Relaxed structures: CuZn(110) on Y2SiO5(−111) (X2 oxyorthosilicate structure)

The metal film is strained to fit the substrate, and the learned potential PET-MAD placed it. DFT then relaxed the substrate's upper half and the film's two nearest planes, with the rest of the film rigid.

The substrate's slab alone (40 O, 8 Si and 16 Y atoms), relaxed in r2SCAN+rVV10:
64
Lattice="0.0849 7.9403 0 -9.5375 0 0 0 0 29.7042" pbc="T T F"
O -7.999 5.93 5.5
O -3.49 0.671 5.676
Y -0.515 5.414 5.823
Y -7.879 0.114 6.346
O -2.186 4.026 6.318
O -5.55 6.91 6.27
Si -4.835 0.364 6.511
O -6.074 1.439 6.547
O -0.557 7.296 6.732
O -9.173 1.95 7.126
Y -6.557 5.156 7.059
Y -1.949 1.122 7.151
O -4.619 4.204 7.642
O -9.205 4.611 7.642
Si -2.986 4.218 7.715
O -4.214 0.438 8.06
Si -8.74 3.123 8.179
O -7.638 6.921 8.176
O -7.147 3.366 8.405
O -2.463 5.534 8.537
O -2.709 2.829 8.592
Y -5.153 2.339 9.009
Y -0.366 6.321 9.042
O -1.608 0.215 9.237
O -9.395 2.911 9.652
Si -7.025 7.272 9.664
O -6.86 0.904 9.85
Y -3.55 7.168 9.813
O -5.685 6.387 9.869
Y -1.734 2.018 10.497
O -8.217 6.623 10.564
O -3.86 1.212 10.728
O -5.663 3.31 10.955
O -1.204 5.733 11.054
Y -7.746 2.47 11.176
O -3.724 6.05 11.825
O -2.669 3.578 11.857
Y -5.872 5.274 11.891
O -0.096 1.584 12.039
Si -2.392 5.146 12.003
O -7.893 4.273 12.459
Y -9.06 6.092 12.638
Y -4.352 2.152 12.701
O -6.778 1.659 13.092
O -6.968 6.894 13.172
O -2.35 1.119 13.27
Si -0.756 1.363 13.505
O -1.756 5.511 13.479
O -5.298 4.053 13.631
Si -6.519 0.275 13.98
O -0.213 7.811 14.038
O -4.886 0.275 14.058
Y -7.553 3.36 14.539
O -0.333 2.531 14.566
Y -2.853 7.269 14.61
O -8.865 5.122 14.959
O -3.432 3.04 15.121
Si -4.666 4.121 15.174
Y -1.621 4.372 15.322
O -7.326 0.487 15.371
O -3.85 5.508 15.404
Y -8.901 7.012 15.854
O -6.008 3.819 16.015
O -1.418 6.498 16.172

The strained film alone (24 Cu and 24 Zn atoms), relaxed in r2SCAN+rVV10:
48
Lattice="0.0849 7.9403 0 -9.5375 0 0 0 0 29.7042" pbc="T T F"
Zn -8.259 0.852 18.272
Zn -5.08 0.852 18.272
Zn -1.9 0.852 18.272
Zn -8.216 4.822 18.272
Zn -5.037 4.822 18.272
Zn -1.858 4.822 18.272
Cu -6.648 2.836 18.41
Cu -3.469 2.836 18.41
Cu -0.29 2.836 18.41
Cu -6.605 6.807 18.41
Cu -3.426 6.807 18.41
Cu -0.247 6.807 18.41
Cu -6.67 0.851 20.302
Cu -3.491 0.851 20.302
Cu -0.312 0.851 20.302
Zn -8.238 2.837 20.32
Zn -5.059 2.837 20.32
Zn -1.88 2.837 20.32
Cu -6.628 4.821 20.302
Cu -3.448 4.821 20.302
Cu -0.269 4.821 20.302
Zn -8.196 6.807 20.32
Zn -5.017 6.807 20.32
Zn -1.838 6.807 20.32
Zn -8.259 0.853 22.27
Zn -5.08 0.853 22.27
Zn -1.901 0.853 22.27
Cu -6.648 2.838 22.27
Cu -3.469 2.838 22.27
Cu -0.29 2.838 22.27
Zn -8.217 4.823 22.27
Zn -5.038 4.823 22.27
Zn -1.858 4.823 22.27
Cu -6.606 6.808 22.27
Cu -3.427 6.808 22.27
Cu -0.247 6.808 22.27
Cu -6.67 0.853 24.325
Cu -3.49 0.853 24.325
Cu -0.311 0.853 24.325
Zn -8.238 2.838 24.325
Zn -5.059 2.838 24.325
Zn -1.88 2.838 24.325
Cu -6.627 4.823 24.325
Cu -3.448 4.823 24.325
Cu -0.269 4.823 24.325
Zn -8.195 6.808 24.325
Zn -5.016 6.808 24.325
Zn -1.837 6.808 24.325
